Relaxed structures: amorphous SiO2/HfO2 with an oxide layer of 50% Ac and 50% Y

Each slab has the added oxide between SiO2 below and HfO2 above. Learned potentials melted, quenched and relaxed it. DFT then relaxed only its middle, for up to 12 steps.

A slab (Ac4Hf24O108Si24Y4), relaxed in r2SCAN:
164
Lattice="10.5 0 0 0 10.5 0 0 0 30" pbc="T T F"
O 0.985 2.749 5.441
O 1.237 5.369 5.567
O 4.037 5.784 5.638
O 2.121 0.061 5.814
O 10.129 0.573 5.815
O 2.299 7.861 5.792
O 9.185 4.072 6.023
Si 1.067 1.28 6.15
Si 0.334 4.105 6.138
O 6.572 4.59 6.126
Si 2.515 6.272 6.115
O 8.583 8.67 6.12
O 7.373 2.01 6.202
O 6.233 7.219 6.186
Si 5.492 5.781 6.452
Si 7.741 3.559 6.654
Si 1.964 9.177 6.689
Si 9.562 9.841 6.728
O 6.373 9.893 6.659
Si 7.108 8.425 6.819
Si 7.122 0.737 7.218
O 0.416 9.106 7.239
O 8.574 0.166 7.745
O 1.441 1.63 7.718
O 0.587 4.054 7.738
O 2.531 6.176 7.733
O 5.068 5.57 8.012
O 2.905 9.26 8.015
O 7.752 3.458 8.31
O 3.155 3.699 8.283
O 7.347 8.009 8.378
O 6.284 1.317 8.474
Si 1.657 3.068 8.455
Si 3.575 5.255 8.567
Si 6.847 2.587 9.364
Si 2.837 8.886 9.573
O 7.645 6.004 9.927
Si 7.888 7.607 9.855
O 1.331 2.962 9.988
O 5.914 3.8 9.966
O 1.548 8.005 10.038
O 4.15 8.02 10.047
O 9.437 8.048 9.969
O 3.339 5.538 10.131
O 2.77 10.325 10.338
O 7.569 1.985 10.689
Si 6.662 5.031 10.771
Si 4.095 6.672 10.984
Si 0.211 8.241 10.966
O 7.128 8.268 11.162
O 5.514 6.007 11.38
Si 0.907 2.945 11.506
O 0.416 9.82 11.456
O 9.818 2.682 11.652
Si 1.875 10.494 11.676
O 7.599 4.309 11.879
Si 8.237 2.793 11.963
O 1.625 1.527 12.119
O 0.064 7.426 12.321
O 3.392 7.118 12.379
O 1.32 4.042 12.544
Si 6.873 8.296 12.759
O 2.751 9.736 12.838
O 5.303 8.802 13.088
Si 3.683 8.463 13.252
O 8.009 2.332 13.481
O 7.138 6.859 13.523
O 7.793 9.296 13.621
Ac 0.96 2.633 14.457
Ac 9.956 8.125 14.477
O 3.202 3.626 14.779
O 3.334 8.174 14.778
O 5.191 1.738 15.017
Si 7.054 6.193 15.037
O 5.901 5.082 15.114
O 0.185 10.473 15.133
Y 6.941 3.047 15.21
O 8.565 5.528 15.315
Ac 6.213 9.925 15.509
Si 3.868 2.434 15.635
O 2.687 1.329 15.823
Ac 3.122 5.85 15.839
O 0.867 4.879 16.028
O 6.902 7.398 16.119
O 7.656 1.195 16.297
O 10.139 2.571 16.547
O 1.093 7.86 16.461
Y 2.339 9.701 16.519
Hf 9.501 0.443 16.638
O 8.614 9.121 16.669
Hf 9.619 4.658 16.872
O 4.296 3.169 17.046
O 4.47 9.04 17.022
O 7.714 3.798 17.224
O 0.562 10.356 17.946
Hf 7.758 7.887 18.06
O 9.286 6.331 18.231
O 3.187 6.364 18.345
Y 0.89 2.19 18.466
O 2.854 1.075 18.604
O 6.097 6.667 18.569
Y 0.608 7.974 18.605
O 9.26 1.258 18.658
O 2.591 8.866 18.732
O 6.031 1.723 18.789
Hf 7.836 2.63 18.784
Hf 4.496 8.113 18.755
O 6.458 9.258 18.835
Hf 4.116 2.603 18.945
O 9.903 3.882 18.893
O 2.321 3.691 19.198
O 9.089 8.804 19.316
O 4.652 4.234 20.008
Hf 2.814 5.41 20.033
O 7.651 4.13 20.131
Hf 9.43 5.385 20.137
Hf 5.995 0.21 20.192
Hf 6.14 5.554 20.216
Hf 2.535 10.316 20.194
Hf 9.759 10.454 20.203
O 0.845 6.221 20.362
O 4.405 9.408 20.353
O 0.86 1.33 20.576
O 0.854 9.241 20.557
O 7.849 1.071 20.672
O 4.338 1.411 20.701
O 7.898 6.644 20.661
O 4.397 6.699 20.675
O 2.611 0.164 22.302
O 6.12 0.168 22.3
O 9.621 0.167 22.295
O 2.609 5.416 22.304
O 6.118 5.421 22.3
O 9.616 5.421 22.306
O 2.614 2.689 22.502
O 6.116 2.692 22.492
O 9.615 2.695 22.493
O 2.624 7.941 22.499
O 6.123 7.944 22.49
O 9.626 7.942 22.498
Hf 0.863 1.574 22.785
Hf 4.366 1.577 22.787
Hf 7.868 1.577 22.781
Hf 0.873 6.825 22.792
Hf 4.373 6.828 22.785
Hf 7.872 6.828 22.786
Hf 2.615 4.16 23.887
Hf 6.118 4.162 23.881
Hf 9.615 4.161 23.887
Hf 2.624 9.41 23.887
Hf 6.125 9.41 23.882
Hf 9.626 9.413 23.883
O 0.867 0.199 24.256
O 4.369 0.201 24.255
O 7.877 0.201 24.25
O 0.861 3.008 24.314
O 4.369 3.012 24.312
O 7.864 3.011 24.31
O 0.867 5.449 24.264
O 4.365 5.452 24.253
O 7.864 5.453 24.259
O 0.877 8.257 24.319
O 4.379 8.26 24.314
O 7.872 8.261 24.311

A slab (Ac4Hf24O108Si24Y4), relaxed in r2SCAN:
164
Lattice="10.5 0 0 0 10.5 0 0 0 29" pbc="T T F"
O 5.09 1.649 5.072
O 2.459 2.173 5.088
O 3.092 10.142 5.055
O 7.808 2.2 5.337
O 2.63 7.328 5.362
Si 3.602 1.123 5.558
O 6.095 4.151 5.599
O 10.441 2.784 5.652
O 2.141 4.635 5.745
O 9.418 0.23 5.816
Si 6.279 2.517 5.789
O 0.182 6.115 5.808
Si 3.26 8.761 5.905
Si 1.507 3.139 5.984
Si 9.194 1.832 6.114
Si 1.749 6.162 6.138
O 4.846 8.746 6.129
O 8.343 5.433 6.245
O 9.32 8.074 6.372
O 6.265 6.781 6.544
Si 6.777 5.261 6.589
Si 9.443 6.507 6.744
O 7.219 9.412 6.667
Si 8.832 9.543 6.768
Si 6.088 8.315 7.035
O 3.617 1.126 7.188
O 6.202 2.205 7.388
O 2.619 8.9 7.383
O 1.699 2.822 7.579
O 8.988 1.961 7.739
O 1.749 6.509 7.745
O 6.53 4.688 8.089
Si 3.077 2.262 8.216
O 4.138 3.494 8.316
O 9.324 9.931 8.267
O 9.465 6.393 8.375
Si 5.746 3.326 8.466
Si 2.61 7.685 8.457
O 5.972 8.357 8.667
O 3.969 6.852 8.771
Si 9.218 0.901 8.98
O 0.147 1.262 9.601
O 1.571 7.646 9.729
Si 4.787 7.959 9.664
O 3.011 1.724 9.77
Si 9.284 7.01 9.9
O 3.624 9.018 9.865
O 6.006 2.951 9.997
O 8.159 0.878 10.234
O 7.75 6.611 10.241
O 9.745 8.42 10.453
O 2.184 5.09 10.556
O 8.436 3.789 10.727
O 10.267 5.934 10.733
Ac 1.329 9.958 10.653
Si 1.308 6.415 10.75
Ac 0.195 3.325 11.024
O 5.314 7.118 11.001
Si 6.989 3.442 11.192
Si 3.384 1.823 11.431
Si 6.792 6.483 11.492
O 6.288 4.891 11.757
Y 3.943 5.261 11.784
Si 8.179 0.969 11.902
O 4.24 0.621 12.027
O 1.868 1.675 12.012
O 4.021 3.19 12.028
O 1.751 7.046 12.17
O 6.99 2.174 12.271
O 9.603 1.481 12.438
O 7.724 10.128 12.649
O 7.257 7.128 12.841
O 1.012 9.761 13.026
O 0.568 3.857 13.422
Hf 0.948 8.009 13.719
Y 5.136 1.315 13.886
O 4.041 5.846 13.866
Hf 7.436 8.722 14.105
Ac 0.956 1.24 14.324
O 9.616 8.023 14.48
O 5.918 10.045 14.641
O 2.696 8.159 14.7
Si 1.04 4.463 14.795
O 1.497 6.036 14.766
Si 3.079 6.617 14.922
O 7.762 4.502 14.975
O 3.343 1.21 15.206
O 6.174 7.538 15.272
O 2.292 3.644 15.357
Y 5.817 5.449 15.36
O 5.332 2.865 15.924
O 10.375 4.281 15.934
O 7.996 9.309 16.016
Si 8.823 4.763 16.109
O 3.701 6.26 16.347
O 0.367 9.986 16.351
O 8.841 6.34 16.605
Hf 9.623 8.399 16.555
Hf 3.325 2.583 16.667
Y 5.831 9.242 16.669
O 1.782 1.627 17.523
O 8.42 3.964 17.528
O 6.101 4.938 17.509
O 6.819 0.836 17.633
Hf 6.401 2.89 17.723
O 0.954 7.464 17.651
O 6.775 7.718 18.022
O 2.577 4.55 18.074
Hf 2.811 6.693 18.163
O 4.111 8.346 18.205
Hf 0.654 0.145 18.281
Hf 7.631 5.98 18.381
O 4.54 2.772 18.499
O 9.454 9.116 18.521
O 9.692 1.355 18.832
Ac 0.174 3.893 18.993
Hf 7.833 0.626 19.322
O 9.388 6.101 19.345
O 4.132 6.09 19.59
Hf 0.115 7.692 19.564
Hf 5.481 7.784 19.591
O 7.117 2.445 19.706
Hf 3.622 4.071 19.753
O 1.321 9.458 19.783
O 1.543 6.237 19.915
O 6.716 9.536 19.984
O 2.044 2.867 20.053
O 6.683 6.177 20.071
O 0.202 0.843 21.619
O 5.452 0.838 21.631
O 0.197 4.339 21.62
O 5.447 4.333 21.633
O 0.199 7.841 21.621
O 5.449 7.829 21.632
O 2.731 0.838 21.815
O 7.98 0.836 21.825
O 2.727 4.342 21.817
O 7.974 4.333 21.833
O 2.729 7.841 21.817
O 7.977 7.835 21.828
Hf 1.614 2.589 22.098
Hf 6.863 2.583 22.119
Hf 1.613 6.09 22.101
Hf 6.863 6.084 22.119
Hf 1.614 9.59 22.101
Hf 6.866 9.585 22.115
Hf 4.197 0.836 23.212
Hf 9.455 0.837 23.21
Hf 4.196 4.338 23.213
Hf 9.455 4.334 23.212
Hf 4.196 7.837 23.213
Hf 9.453 7.836 23.211
O 0.25 2.59 23.577
O 3.05 2.589 23.628
O 5.493 2.584 23.592
O 8.307 2.583 23.645
O 0.249 6.088 23.578
O 3.05 6.091 23.633
O 5.494 6.082 23.592
O 8.309 6.088 23.641
O 0.248 9.592 23.576
O 3.05 9.588 23.635
O 5.492 9.586 23.582
O 8.307 9.588 23.641

A slab (Ac4Hf24O108Si24Y4), relaxed in r2SCAN:
164
Lattice="10.5 0 0 0 10.5 0 0 0 30" pbc="T T F"
O 4.387 8.602 5.468
O 2.157 7.042 5.608
O 7.006 9.18 5.633
O 1.742 9.541 5.686
O 4.971 0.527 5.878
O 9.665 8.575 5.895
Si 2.89 8.423 6.043
Si 5.517 9.542 6.184
O 5.868 2.868 6.322
O 2.182 4.626 6.347
O 10.315 5.756 6.287
O 10.125 0.453 6.415
O 7.888 6.806 6.391
O 8.047 4.34 6.492
Si 8.16 8.385 6.466
Si 0.329 9.527 6.505
O 3.144 2.26 6.631
Si 1.388 6 6.585
Si 4.702 1.822 6.789
O 0.4 2.81 6.806
Si 8.85 5.644 6.956
Si 1.938 3.24 7.11
Si 7.188 3.207 7.214
Si 9.874 1.693 7.387
O 8.286 2.009 7.37
O 3.113 8.473 7.66
O 5.635 9.435 7.798
O 0.643 9.047 8.043
O 1.496 6.551 8.117
O 8.072 8.752 8.061
O 4.987 1.571 8.382
O 8.966 5.626 8.58
Si 1.843 8.073 8.584
O 1.97 3.516 8.695
O 6.578 3.609 8.684
O 10.328 1.296 8.872
Si 6.776 9.222 8.925
Si 5.501 2.668 9.466
O 6.186 7.991 9.829
O 7.198 10.418 9.931
O 4.253 3.546 9.96
Si 2.684 3.215 10.078
O 2.166 1.693 10.205
Si 9.183 5.687 10.176
O 2.087 8.092 10.156
Si 0.59 1.279 10.31
O 0.293 5.681 10.407
O 5.91 1.919 10.85
O 8.63 4.307 10.835
O 8.582 6.926 11.018
Si 6.318 0.377 11.246
O 0.727 10.401 11.154
O 10.242 2.243 11.306
O 2.244 4.163 11.29
Si 5.507 8.205 11.286
O 5.085 9.793 11.305
O 4.173 7.321 11.534
Si 2.613 7.722 11.633
Si 1.093 5.189 11.714
Si 9.373 3.457 12.009
O 1.775 6.515 12.371
O 6.577 7.835 12.435
Si 8.206 7.574 12.493
Si 1.687 10.437 12.522
O 2.387 8.959 12.624
O 6.926 0.45 12.699
O 2.647 1.19 12.702
O 0.044 4.436 12.695
O 9.041 8.912 12.789
O 8.409 2.798 13.045
Y 8.977 0.577 13.549
Ac 5.31 2.647 13.792
O 8.512 6.605 13.764
O 0.693 10.492 13.809
O 3.087 3.72 14.427
Y 1.903 2.017 14.62
Ac 0.085 7.954 14.803
O 5.8 4.675 15.008
O 7.312 1.718 15.092
O 3.948 1.121 15.166
O 9.972 1.888 15.256
Y 7.594 5.732 15.617
O 9.153 9.861 15.595
Si 8.554 2.414 15.882
Ac 3.715 5.241 16.097
O 1.702 6.703 16.226
Ac 6.628 10.126 16.227
O 8.484 3.926 16.308
O 9.22 7.075 16.694
O 4.702 8.863 16.663
O 1.333 9.361 16.765
O 1.519 1.603 16.879
Y 3.363 0.162 16.99
Hf 10.375 0.267 16.974
O 6.649 7.009 17.222
O 8.543 1.474 17.296
O 5.325 1.109 17.705
Hf 1.838 7.61 17.962
O 3.37 3.556 18.06
O 3.551 6.599 18.165
Hf 8.337 7.584 18.351
O 9.728 9.283 18.428
Hf 5.064 7.86 18.493
O 10.29 3.835 18.583
O 6.875 9.184 18.576
O 3.245 9.072 18.733
Hf 1.607 2.766 18.751
O 6.809 3.433 18.777
O 0.102 1.237 19.031
Hf 8.678 2.618 19.009
Hf 4.879 2.511 19.065
O 2.945 1.334 19.285
O 0.777 6.624 19.323
O 8.585 6.023 19.59
O 5.975 6.551 19.708
O 8.312 1.002 20.154
Hf 10.377 5.113 20.208
Hf 10.079 10.153 20.234
Hf 6.766 4.924 20.295
Hf 6.753 10.208 20.33
O 5.183 0.981 20.411
Hf 3.393 10.208 20.361
O 1.368 3.669 20.594
O 5.039 8.937 20.639
O 5.15 3.748 20.711
O 8.618 3.772 20.739
O 1.457 9.452 20.686
O 8.484 8.948 20.756
O 6.774 4.947 22.393
O 10.272 4.95 22.392
O 3.272 4.95 22.393
O 3.279 10.196 22.389
O 6.774 10.199 22.391
O 10.28 10.201 22.388
O 3.275 2.422 22.579
O 6.771 2.422 22.584
O 10.273 2.424 22.586
O 3.273 7.671 22.589
O 6.777 7.669 22.581
O 10.269 7.673 22.587
Hf 1.524 3.54 22.872
Hf 5.022 3.541 22.874
Hf 8.521 3.539 22.874
Hf 1.522 8.787 22.872
Hf 5.026 8.787 22.873
Hf 8.523 8.789 22.872
Hf 3.276 0.952 23.97
Hf 6.772 0.954 23.975
Hf 10.275 0.952 23.972
Hf 3.27 6.201 23.979
Hf 6.773 6.203 23.976
Hf 10.268 6.202 23.977
O 1.521 4.906 24.348
O 5.02 4.909 24.349
O 8.521 4.909 24.348
O 1.528 10.156 24.343
O 5.027 10.159 24.345
O 8.527 10.162 24.34
O 1.527 2.098 24.395
O 5.021 2.102 24.402
O 8.521 2.102 24.401
O 1.517 7.348 24.401
O 5.026 7.35 24.4
O 8.519 7.354 24.407

A slab (Ac4Hf24O108Si24Y4), relaxed in r2SCAN:
164
Lattice="10.5 0 0 0 10.5 0 0 0 30" pbc="T T F"
O 2.104 0.169 5.523
O 1.002 2.716 5.461
O 2.278 7.878 5.482
O 9.487 4.816 5.578
O 1.642 5.239 5.589
O 3.65 2.209 5.726
O 10.461 9.365 5.785
Si 0.465 4.179 6.003
Si 2.14 1.703 6.075
Si 1.547 9.244 6.064
O 7.857 9.764 6.131
O 6.905 5.936 6.226
O 4.192 6.049 6.168
Si 2.596 6.413 6.187
O 9.032 7.354 6.168
O 5.622 3.816 6.325
Si 8.516 5.862 6.439
O 6.033 1.217 6.497
Si 9.152 8.893 6.597
Si 4.952 2.414 6.673
Si 5.515 5.344 6.84
Si 6.982 0.121 7.2
O 0.287 3.91 7.593
O 2.01 1.713 7.711
O 2.138 6.531 7.742
O 1.738 9.137 7.668
O 8.753 5.523 8.003
O 6.092 9.52 8.03
O 8.085 0.843 8.183
O 4.447 2.524 8.224
O 9.304 9.105 8.232
O 5.449 5.414 8.476
O 3.814 0.083 8.591
Si 2.284 7.912 8.565
Si 9.769 4.477 8.693
Si 3.244 1.565 8.754
O 3.886 8.082 8.813
Si 4.805 9.402 9.001
Si 8.976 10.383 9.175
O 8.983 3.422 9.614
O 10.287 0.661 9.678
O 0.122 5.458 9.735
Si 5.919 5.867 9.963
O 6.644 7.335 9.952
O 1.548 7.708 9.953
O 2.401 1.463 10.17
O 8.067 9.716 10.351
O 5.407 9.533 10.503
O 7.029 4.888 10.607
Si 0.836 6.485 10.732
Si 0.94 0.932 10.823
Si 6.825 8.746 10.775
O 4.591 5.822 10.908
Si 8.263 3.885 11.01
O 1.964 5.677 11.612
O 0.965 9.965 11.597
O 7.612 2.62 11.8
O 10.444 7.378 11.798
O 0.548 2.052 11.866
O 9.256 4.661 12.014
Si 3.549 5.609 12.13
O 6.986 8.453 12.332
Si 0.46 8.786 12.585
O 3.586 4.197 12.883
O 3.817 6.777 13.224
Si 7.423 2.88 13.416
Ac 0.789 3.67 13.442
Ac 8.189 6.47 13.388
O 1.772 8.404 13.495
O 6.644 4.29 13.696
O 9.818 8.993 13.695
O 6.377 1.739 14.035
O 4.255 9.271 14.013
Y 6.269 9.789 14.002
Si 3.259 8.036 14.104
O 8.855 2.754 14.179
Y 4.672 3.331 14.558
O 10.229 5.694 14.761
O 7.225 7.981 14.974
O 2.627 2.93 15.193
O 2.886 7.626 15.633
Ac 0.477 8.761 15.898
O 0.291 0.638 16.099
O 6.755 10.257 16.061
Ac 8.456 1.521 16.231
O 7.832 4.899 16.344
Hf 9.816 5.36 16.614
O 5.287 4.065 16.689
Y 1.903 1.828 16.889
Hf 7.285 8.487 16.869
O 5.851 6.715 17.009
Si 6.429 5.197 17.071
O 9.069 7.273 17.145
O 10.313 3.481 17.201
O 3.363 0.241 17.283
O 8.859 9.759 17.51
O 0.958 6.348 17.576
Y 3.508 6.839 17.631
O 6.088 9.032 18.542
O 5.754 1.613 18.733
O 6.596 4.84 18.686
O 0.612 1.543 18.843
O 8.564 1.757 18.775
O 3.713 5.185 18.848
O 0.612 8.939 18.756
Hf 4.494 10.403 18.793
Hf 4.766 3.608 18.925
O 3.092 2.49 18.989
Hf 10.245 7.058 19.049
Hf 9.764 0.006 19.112
O 9.325 5.228 19.056
O 3.428 8.412 19.098
Hf 9.847 3.299 19.269
O 8.404 7.369 19.982
O 3.151 0.101 20.337
Hf 7.066 1.689 20.303
Hf 1.915 1.717 20.396
Hf 7.515 5.427 20.373
Hf 6.903 8.711 20.393
Hf 1.97 8.871 20.374
O 8.29 10.312 20.396
O 8.26 3.47 20.573
O 5.676 3.376 20.744
O 0.795 7.176 20.727
O 0.643 3.312 20.778
O 6.052 6.897 20.828
O 0.63 10.479 20.835
O 5.802 10.465 20.818
O 1.833 1.727 22.477
O 7.08 1.723 22.465
O 1.836 5.224 22.484
O 7.083 5.23 22.468
O 1.833 8.72 22.477
O 7.082 8.721 22.472
O 4.553 1.715 22.666
O 9.809 1.725 22.667
O 4.559 5.218 22.674
O 9.81 5.222 22.671
O 4.557 8.716 22.672
O 9.808 8.723 22.665
Hf 5.67 3.467 22.949
Hf 0.427 3.473 22.966
Hf 0.427 6.973 22.962
Hf 5.676 6.968 22.959
Hf 0.425 10.472 22.957
Hf 5.671 10.468 22.954
Hf 3.089 1.714 24.062
Hf 8.336 1.722 24.051
Hf 3.092 5.215 24.067
Hf 8.337 5.222 24.054
Hf 3.089 8.714 24.063
Hf 8.34 8.722 24.054
O 1.797 3.467 24.441
O 7.045 3.474 24.417
O 1.797 6.974 24.439
O 7.047 6.973 24.433
O 1.798 10.472 24.428
O 7.045 10.478 24.423
O 4.241 3.462 24.485
O 9.485 3.471 24.487
O 4.241 6.964 24.49
O 9.486 6.974 24.48
O 4.24 10.464 24.487
O 9.486 10.472 24.48

A slab (Ac4Hf24O108Si24Y4), relaxed in r2SCAN:
164
Lattice="10.5 0 0 0 10.5 0 0 0 30" pbc="T T F"
O 3.56 4.599 5.447
O 1.228 3.155 5.65
O 6.222 5.467 5.701
O 5.62 2.829 5.774
O 1.014 5.761 5.8
O 0.452 0.403 6.045
Si 5.069 4.354 6.094
Si 2.032 4.522 6.099
O 8.871 6.285 6.115
O 6.392 0.08 6.158
O 6.923 8.059 6.223
O 0.21 8.219 6.305
Si 7.275 6.494 6.456
Si 0.953 1.858 6.611
Si 10.4 6.647 6.601
Si 6.131 1.59 6.725
Si 7.186 9.444 7.037
Si 10.399 9.663 6.977
O 8.786 9.761 7.148
O 2.431 1.623 7.221
O 7.603 1.926 7.285
O 10.278 2.245 7.665
O 4.848 4.446 7.7
O 2.263 4.556 7.711
O 5.017 1.381 7.879
O 8.531 4.134 8.04
O 7.056 6.276 8.048
Si 8.781 2.547 8.172
O 0.083 6.417 8.211
Si 3.51 1.493 8.413
O 0.661 9.747 8.423
O 6.623 9.384 8.572
Si 3.548 4.322 8.67
Si 7.683 5.137 8.979
O 3.064 0.186 9.222
O 3.448 2.837 9.317
O 8.749 2.275 9.733
Si 10.446 5.747 9.685
Si 1.709 9.852 9.675
O 3.511 5.371 9.847
O 6.566 4.48 9.93
O 0.534 4.26 9.999
O 8.835 5.774 10.005
O 2.307 8.405 10.092
Si 6.432 9.707 10.141
O 6.607 0.883 10.351
Si 7.826 1.777 10.923
O 0.635 6.647 10.887
O 7.782 9.116 10.911
O 5.101 9.425 10.905
O 0.892 10.323 11.012
Si 1.983 7.485 11.37
Si 3.483 5.122 11.452
O 1.282 2.15 11.586
Si 0.802 3.693 11.554
Si 6.38 4.352 11.563
O 8.851 0.875 11.789
O 4.773 4.238 11.844
O 7.134 2.905 11.862
O 3.294 6.664 11.896
O 2.186 4.405 12.042
Si 8.188 9.942 12.253
Si 0.983 0.772 12.378
O 6.957 5.535 12.405
O 10.057 4.018 12.481
Ac 4.866 0.65 12.683
O 1.505 8.195 12.742
Ac 9.11 6.206 12.999
O 2.371 0.132 13.15
O 9.211 9.095 13.174
O 6.989 10.393 13.191
O 0.143 0.992 13.724
O 4.006 8.742 13.755
Si 2.452 9.05 13.774
O 5.581 2.382 14.179
O 7.311 7.731 14.203
Si 8.437 8.809 14.64
Ac 8.502 2.388 14.731
Y 5.359 7.21 14.886
O 8.583 4.964 15.011
O 1.75 9.002 15.216
O 9.56 7.762 15.267
O 4.87 5.237 15.525
O 8.072 9.941 15.684
Y 1.419 1.151 15.759
Hf 5.118 3.335 15.815
O 0.013 2.75 16.029
O 3.238 2.622 16.158
O 5.085 8.782 16.324
O 6.972 2.659 16.569
Hf 8.694 6.128 16.595
O 0.4 6.199 16.712
Hf 0.542 8.233 16.708
O 6.857 6.805 16.982
O 0.235 10.209 17.032
O 2.984 0.325 17.186
Y 0.675 4.209 17.508
Y 7.048 9.005 17.48
Hf 3.855 9.212 17.793
O 9.172 7.961 17.913
O 2.193 8.007 17.982
O 5.096 3.259 18.055
O 8.965 4.921 18.124
Hf 3.511 2.027 18.199
O 8.535 1.168 18.325
O 1.296 1.94 18.29
O 5.354 0.435 18.417
Hf 6.817 2.133 18.634
O 2.64 3.976 18.698
Hf 10.324 0.614 18.801
O 5.367 8.282 18.913
Ac 5.333 5.74 19.117
O 7.149 3.805 19.72
O 0.145 4.203 19.835
O 7.465 9.307 19.761
O 0.185 9.356 19.774
O 3.408 9.511 19.914
Hf 9.044 8.119 19.959
Hf 1.995 8.089 20.069
Hf 1.641 2.96 20.159
Hf 8.78 4.765 20.157
O 3.396 1.811 20.283
O 7.603 6.505 20.312
Hf 5.588 9.958 20.265
O 6.698 1.183 20.491
O 3.404 6.719 20.466
O 0.077 6.843 20.509
O 0.186 1.567 20.559
O 1.829 2.917 22.133
O 5.332 2.921 22.13
O 8.823 2.924 22.134
O 1.845 8.167 22.126
O 5.338 8.17 22.126
O 8.831 8.171 22.133
O 1.834 0.391 22.322
O 5.338 0.395 22.321
O 8.836 0.394 22.325
O 1.837 5.639 22.326
O 5.337 5.642 22.328
O 8.837 5.645 22.336
Hf 0.085 1.507 22.615
Hf 3.586 1.509 22.611
Hf 7.085 1.513 22.613
Hf 0.09 6.755 22.616
Hf 3.589 6.758 22.612
Hf 7.086 6.761 22.618
Hf 1.835 4.171 23.718
Hf 5.334 4.171 23.718
Hf 8.833 4.172 23.723
Hf 1.839 9.42 23.711
Hf 5.338 9.423 23.71
Hf 8.837 9.424 23.716
O 0.087 0.066 24.142
O 3.587 0.07 24.136
O 7.089 0.073 24.139
O 0.079 2.875 24.089
O 3.584 2.877 24.085
O 7.078 2.879 24.091
O 0.089 5.317 24.148
O 3.583 5.321 24.144
O 7.084 5.322 24.148
O 0.094 8.126 24.083
O 3.593 8.128 24.084
O 7.083 8.13 24.09

A slab (Ac4Hf24O108Si24Y4), relaxed in r2SCAN:
164
Lattice="10.5 0 0 0 10.5 0 0 0 30" pbc="T T F"
O 8.038 7.598 5.447
O 1.297 8.131 5.533
O 9.515 9.741 5.47
O 1.598 0.231 5.697
O 1.614 5.299 5.65
O 8.597 4.931 5.833
O 2.584 2.646 5.947
O 6.602 9.758 5.926
Si 0.568 9.525 6.03
Si 8.099 9.102 6.077
O 4.185 0.449 6.408
O 0.085 3.268 6.445
Si 8.619 6.443 6.411
Si 1.216 6.733 6.374
Si 2.69 1.112 6.53
Si 1.607 3.85 6.455
O 10.165 6.702 6.813
Si 9.147 3.828 6.909
O 7.977 2.748 7.075
Si 5.559 10.349 7.066
O 2.138 6.81 7.709
O 8.351 9.051 7.689
O 0.426 9.484 7.657
O 6.371 1.012 7.813
O 7.773 6.522 7.784
O 2.039 4.202 7.973
O 2.243 1.185 8.099
O 9.152 0.88 8.275
Si 7.746 1.691 8.27
O 5.19 9.317 8.298
O 9.245 4.48 8.417
Si 9.56 9.828 8.445
Si 2.451 5.575 8.721
O 6.657 4.666 9.044
Si 8.066 5.465 8.965
O 4.051 5.562 8.967
Si 2.645 1.094 9.647
O 4.232 0.824 9.726
O 7.71 2.225 9.832
Si 5.332 5.191 9.822
O 9.693 9.049 9.834
Si 5.164 9.992 9.818
O 1.581 5.96 10.026
O 1.792 10.379 10.334
O 8.603 5.907 10.386
O 6.574 0.009 10.461
O 2.393 2.413 10.567
Y 10.407 7.18 10.714
O 5.697 6.466 10.832
O 4.525 9.032 10.936
Si 7.397 1.233 11.126
O 5.137 4.184 11.152
O 0.349 3.685 11.704
O 8.783 0.629 11.753
Y 8.721 3.983 11.928
Si 1.429 10.22 11.908
Si 1.556 2.675 11.952
Si 5.63 5.467 12.118
O 0.138 9.275 12.246
O 6.966 2.298 12.256
O 1.096 1.189 12.481
Si 4.229 9.411 12.504
O 9.805 6.073 12.602
O 2.614 9.494 12.676
O 7.04 5.256 12.849
Si 9.213 9.942 12.758
O 8.156 8.789 12.949
O 4.845 0.295 12.99
O 2.413 3.29 13.199
O 4.484 5.522 13.243
O 4.614 8.08 13.359
Ac 4.835 2.557 13.59
Y 0.812 5.008 13.74
O 2.185 6.725 13.738
Y 8.217 6.899 13.847
O 9.44 3.279 13.935
Si 3.749 6.827 13.951
O 9.573 0.089 14.271
O 9.699 6.129 15.286
Hf 8.804 2.156 15.423
O 4.216 6.731 15.499
O 7.304 3.523 15.743
O 6.978 6.348 15.715
O 0.788 8.791 15.719
Si 10.113 9.883 15.713
O 1.582 5.172 15.932
O 4.13 2.64 15.957
O 7.204 0.902 16.201
Si 5.587 6.983 16.32
O 8.834 9.009 16.265
O 10.283 0.795 16.526
Hf 0.774 6.862 16.496
O 5.81 8.582 16.518
Hf 8.431 5.011 16.637
Ac 1.852 2.852 16.698
O 9.716 3.391 16.696
Hf 7.293 9.668 17.228
Ac 5.815 2.676 17.559
O 5.321 6.176 17.702
O 9.85 6.089 17.754
O 7.467 4.524 18.398
O 1.566 7.169 18.478
O 2.077 1.122 18.583
O 1.933 4.244 18.74
O 7.353 8.096 18.738
O 7.84 0.597 18.77
Hf 0.391 5.432 19.334
O 5.057 0.565 19.382
Hf 5.611 7.043 19.416
O 4.297 8.485 19.465
Ac 10.351 1.067 19.569
O 4.282 2.893 19.716
O 9.836 3.68 19.766
O 9.853 9.309 20.037
Hf 2.624 7.787 20.141
Hf 3.193 0.983 20.156
O 4.054 6.032 20.231
Hf 6.707 0.728 20.329
Hf 8.091 4.448 20.317
Hf 3.1 4.257 20.37
O 9.357 6.165 20.433
Hf 8.53 8.02 20.396
O 2.088 9.707 20.732
O 7.1 2.668 20.802
O 6.859 6.143 20.809
O 1.9 2.484 20.897
O 1.616 6.009 20.871
O 6.978 9.387 20.951
O 3.032 0.83 22.489
O 8.283 0.83 22.493
O 3.03 4.33 22.491
O 8.282 4.329 22.495
O 3.033 7.83 22.488
O 8.284 7.829 22.493
O 0.504 0.83 22.681
O 5.754 0.83 22.685
O 0.502 4.33 22.686
O 5.752 4.328 22.685
O 0.503 7.83 22.685
O 5.756 7.829 22.684
Hf 1.618 2.581 22.972
Hf 6.87 2.58 22.977
Hf 1.618 6.081 22.972
Hf 6.869 6.078 22.976
Hf 1.62 9.58 22.97
Hf 6.87 9.579 22.975
Hf 4.282 0.828 24.075
Hf 9.535 0.828 24.076
Hf 4.281 4.327 24.076
Hf 9.533 4.329 24.079
Hf 4.283 7.828 24.072
Hf 9.533 7.829 24.078
O 2.987 2.581 24.447
O 2.986 6.084 24.446
O 2.988 9.583 24.445
O 0.18 2.578 24.499
O 5.429 2.579 24.502
O 8.239 2.582 24.452
O 0.18 6.08 24.5
O 5.427 6.077 24.497
O 8.237 6.081 24.451
O 0.181 9.58 24.498
O 5.429 9.578 24.498
O 8.238 9.582 24.45
